Relaxed point defects in Sr3Te3As8 (C2/m)

Each is one defect in a periodic cell, named by the atoms that it adds and removes. Nearby atoms may have rearranged, and its site needn't be the most stable one. Unless it was free, the lattice is the bulk crystal's, which may come from another functional.

One Sr vacancy (As80Sr29Te30), relaxed in r2SCAN+rVV10:
139
Lattice="-3.2559 -9.656 -0.0105 -13.0234 0 -0.0421 0.9674 0 -31.5997" pbc="T T T"
Sr -12.047 -6.782 -31.575
Te -8.786 -6.797 -31.583
Te -12.03 -3.569 -31.568
Sr -8.784 -3.574 -31.558
Sr -12.046 -0.355 -31.567
Te -8.783 -0.35 -31.583
Sr -5.522 -0.365 -31.556
Sr -5.523 -6.792 -31.548
Te -2.272 -6.8 -31.546
Te -5.537 -3.578 -31.547
Sr -2.271 -3.574 -31.528
Te -2.273 -0.347 -31.547
Te -2.295 -3.572 -28.256
Te -12.044 -6.778 -28.225
Sr -8.791 -6.795 -28.231
Te -5.54 -6.814 -28.199
Te -8.808 -3.573 -28.204
Sr -8.791 -0.351 -28.232
Te -5.536 -0.368 -28.208
Te -12.041 -0.331 -28.217
Sr -2.281 -6.739 -28.132
Sr -12.116 -3.556 -28.136
Sr -5.5 -3.59 -28.118
Sr -2.276 -0.406 -28.132
Sr -12.075 -6.764 -24.914
Te -8.795 -6.804 -24.9
Sr -5.509 -6.835 -24.895
Sr -8.907 -3.572 -24.899
Sr -5.495 -0.389 -24.902
Sr -12.057 -0.303 -24.91
Te -8.771 -0.345 -24.905
Te -2.28 -6.689 -24.767
Te -2.271 -0.451 -24.765
Te -12.195 -3.542 -24.659
Te -5.663 -3.604 -24.639
As -13.665 -5.558 -21.957
As -3.953 -3.604 -21.997
As -0.647 -1.648 -21.921
As -13.722 -9.384 -21.807
As -7.202 -9.382 -21.83
As -10.463 -7.474 -21.781
As -3.947 -7.483 -21.837
As -7.178 -5.539 -21.816
As -10.425 -3.6 -21.825
As -7.178 -1.661 -21.816
As -1.695 -3.606 -20.701
As -5.028 -9.438 -20.565
As -14.804 -7.428 -20.591
As -11.525 -5.514 -20.558
As -4.973 -5.496 -20.597
As -11.53 -1.687 -20.565
As -4.975 -1.719 -20.593
As -11.548 -9.406 -20.519
As -8.281 -7.453 -20.517
As -8.195 -3.601 -20.524
As -9.32 -9.398 -18.276
As -2.808 -9.393 -18.261
As -12.576 -7.461 -18.281
As -6.063 -7.457 -18.275
As -9.316 -5.532 -18.275
As -2.8 -5.519 -18.258
As -12.58 -3.599 -18.294
As -6.063 -3.601 -18.269
As -9.318 -1.676 -18.27
As -2.798 -1.669 -18.268
As -13.654 -9.397 -17.032
As -7.131 -9.399 -17.021
As -10.392 -7.47 -17.019
As -3.88 -7.457 -17.011
As -13.65 -5.531 -17.021
As -7.133 -5.538 -17.001
As -10.398 -3.605 -17.007
As -3.871 -3.599 -16.986
As -7.135 -1.675 -16.998
As -0.627 -1.665 -16.986
As -8.204 -3.6 -14.754
As -11.444 -9.396 -14.724
As -4.932 -9.397 -14.704
As -14.701 -7.46 -14.734
As -8.187 -7.458 -14.715
As -11.453 -5.529 -14.747
As -4.939 -5.528 -14.731
As -1.695 -3.602 -14.733
As -11.453 -1.673 -14.747
As -4.94 -1.673 -14.731
As -15.773 -9.405 -13.485
As -9.26 -9.404 -13.467
As -12.518 -7.461 -13.473
As -6.004 -7.459 -13.455
As -9.274 -5.525 -13.475
As -2.764 -5.524 -13.452
As -12.539 -3.605 -13.495
As -6.026 -3.604 -13.477
As -9.274 -1.685 -13.475
As -2.763 -1.683 -13.456
As -13.544 -9.4 -11.205
As -7.032 -9.399 -11.184
As -10.288 -7.446 -11.196
As -3.777 -7.446 -11.172
As -13.589 -5.52 -11.217
As -7.076 -5.521 -11.198
As -10.37 -3.595 -11.214
As -3.859 -3.596 -11.19
As -7.075 -1.671 -11.196
As -0.564 -1.671 -11.173
As -11.36 -9.382 -9.923
As -4.848 -9.381 -9.899
As -14.615 -7.469 -9.931
As -8.104 -7.468 -9.913
As -11.418 -5.539 -9.918
As -4.907 -5.539 -9.895
As -8.192 -3.598 -9.93
As -1.68 -3.599 -9.906
As -11.417 -1.657 -9.916
As -4.906 -1.654 -9.895
Sr -13.012 -6.794 -6.678
Te -9.758 -6.791 -6.689
Sr -6.499 -6.795 -6.656
Te -3.246 -6.791 -6.662
Te -12.939 -3.574 -6.743
Sr -9.691 -3.575 -6.672
Te -6.428 -3.575 -6.723
Te -9.761 -0.359 -6.688
Sr -6.501 -0.356 -6.657
Te -3.249 -0.359 -6.662
Sr -3.179 -3.575 -6.649
Sr 0.009 -0.354 -6.631
Te -13.002 -6.791 -3.354
Te -13.003 -0.357 -3.351
Sr -9.746 -6.793 -3.325
Te -6.491 -6.791 -3.333
Sr -3.235 -6.792 -3.289
Sr -12.984 -3.573 -3.329
Te -9.727 -3.574 -3.345
Sr -6.471 -3.575 -3.31
Te -3.215 -3.574 -3.327
Sr -9.748 -0.355 -3.324
Te -6.492 -0.358 -3.334
Sr -3.235 -0.356 -3.29
